Relaxed surfaces of Sr2ZnPSb (P-6m2)

Miller indices refer to the conventional cell with roughly a = 4.3 Å, c = 8.4 Å. A slab's termination, or an adsorbate's site, needn't be the most stable one. Unless it was free, the lattice is the bulk crystal's, which may come from another functional.

A (11-20) slab (6 P, 6 Sb, 12 Sr and 6 Zn atoms), relaxed in r2SCAN+rVV10:
30
Lattice="7.5963 0 0 0 8.4425 0 0 0 26.3643" pbc="T T F"
Zn 6.583 0 7.147
Sr 3.726 1.765 7.541
Sr 3.726 6.678 7.541
Sb 5.547 4.221 7.905
P 1.354 0 8.043
Sb 2.896 4.221 9.463
Sr 7.512 2.193 9.678
Sr 7.512 6.249 9.678
Zn 2.492 0 10.121
P 4.96 0 10.112
Sr 3.915 2.316 12.047
Sb 6.622 4.221 12.002
Sr 3.915 6.127 12.047
Zn 6.308 0 12.123
P 1.228 0 12.159
Zn 2.51 0 14.242
P 5.026 0 14.205
Sr 0.117 2.316 14.317
Sr 0.117 6.127 14.317
Sb 2.824 4.221 14.362
Zn 6.29 0 16.243
P 1.162 0 16.252
Sr 3.714 2.193 16.686
Sr 3.714 6.249 16.686
Sb 6.694 4.221 16.901
P 5.152 0 18.322
Sb 1.749 4.221 18.459
Sr 7.524 1.765 18.824
Sr 7.524 6.678 18.824
Zn 2.784 0 19.217

A (11-21) slab (6 P, 6 Sb, 12 Sr and 6 Zn atoms), relaxed in r2SCAN+rVV10 with the first 12 atoms held:
30
Lattice="7.5963 0 0 3.7981 8.7227 0 0 0 27.637" pbc="T T F"
Sr 7.596 1.068 11.447
Sb 2.532 2.983 11.945
Sr 7.596 4.899 12.442
P 5.064 7.069 13.006
Zn 10.128 7.069 13.006
Sr 3.798 0.516 13.57
Sb 6.33 2.432 14.067
Sr 3.798 4.347 14.565
Zn 6.33 6.518 15.129
P 8.862 6.518 15.129
Sr 3.798 8.688 15.692
Sb 2.532 1.881 16.19
Zn 10.617 8.287 8.246
Sr 7.736 6.357 8.402
P 5.367 8.093 9.083
Sr 3.977 1.304 9.346
Sb 1.555 3.5 9.269
Sb 6.339 3.588 9.478
Sr 3.852 5.677 10.296
Zn 6.359 7.591 11.091
P 8.805 7.585 11.132
Sr 7.533 3.678 16.954
P 5.002 5.988 17.001
Zn 10.149 5.96 17.055
Sr 7.677 8.032 17.837
Sr 3.926 3.344 18.725
Sb 6.368 1.183 18.799
P 9.17 5.409 19.053
Sr 3.857 7.215 19.788
Zn 6.856 5.54 19.946

A (10-11) slab (5 P, 5 Sb, 10 Sr and 5 Zn atoms), relaxed in r2SCAN+rVV10 with the first 10 atoms held:
25
Lattice="4.3857 0 0 2.1929 9.2575 0 0 0 31.2216" pbc="T T F"
P 4.386 6.66 12.553
Sr 2.193 4.096 12.788
Sb 4.386 1.772 13.13
Sr 2.193 8.186 14.628
Zn 4.386 5.622 14.862
P 2.193 5.102 16.017
Sr 4.386 2.538 16.252
Sb 2.193 0.214 16.594
Sr 4.386 6.627 18.091
Zn 2.193 4.063 18.326
Sr 4.386 1.808 7.768
Zn 4.386 8.827 7.902
Sb 2.193 3.502 9.327
Sr 4.386 5.834 9.34
P 2.193 8.181 9.366
Sr 2.193 0.595 11.07
Zn 2.193 7.264 11.507
P 4.386 3.655 19.315
Sr 2.193 1.004 19.669
Sb 2.193 7.934 20.271
Zn 4.386 2.597 21.492
Sr 2.193 5.008 21.627
P 2.193 2.163 22.512
Sb 4.386 7.11 22.676
Sr 4.386 0.135 23.356

A (10-10) slab (4 P, 4 Sb, 8 Sr and 4 Zn atoms), relaxed in r2SCAN+rVV10 with the first 7 atoms held:
20
Lattice="4.3857 0 0 0 8.4425 0 0 0 29.3265" pbc="T T F"
Sr 0 2.242 12.764
Sr 0 6.2 12.764
Zn 2.193 0 14.03
Sb 2.193 4.221 14.03
P 0 0 15.296
Sr 2.193 2.242 16.562
Sr 2.193 6.2 16.562
P 0 0 8.197
Sr 2.193 2.011 8.781
Sr 2.193 6.431 8.781
Sb 0 4.221 9.986
Zn 0 0 10.428
P 2.193 0 11.708
Zn 0 0 17.69
Sb 0 4.221 18.096
P 2.193 0 18.805
Sr 0 1.856 20.429
Sr 0 6.586 20.429
Sb 2.193 4.221 20.6
Zn 2.193 0 22.237
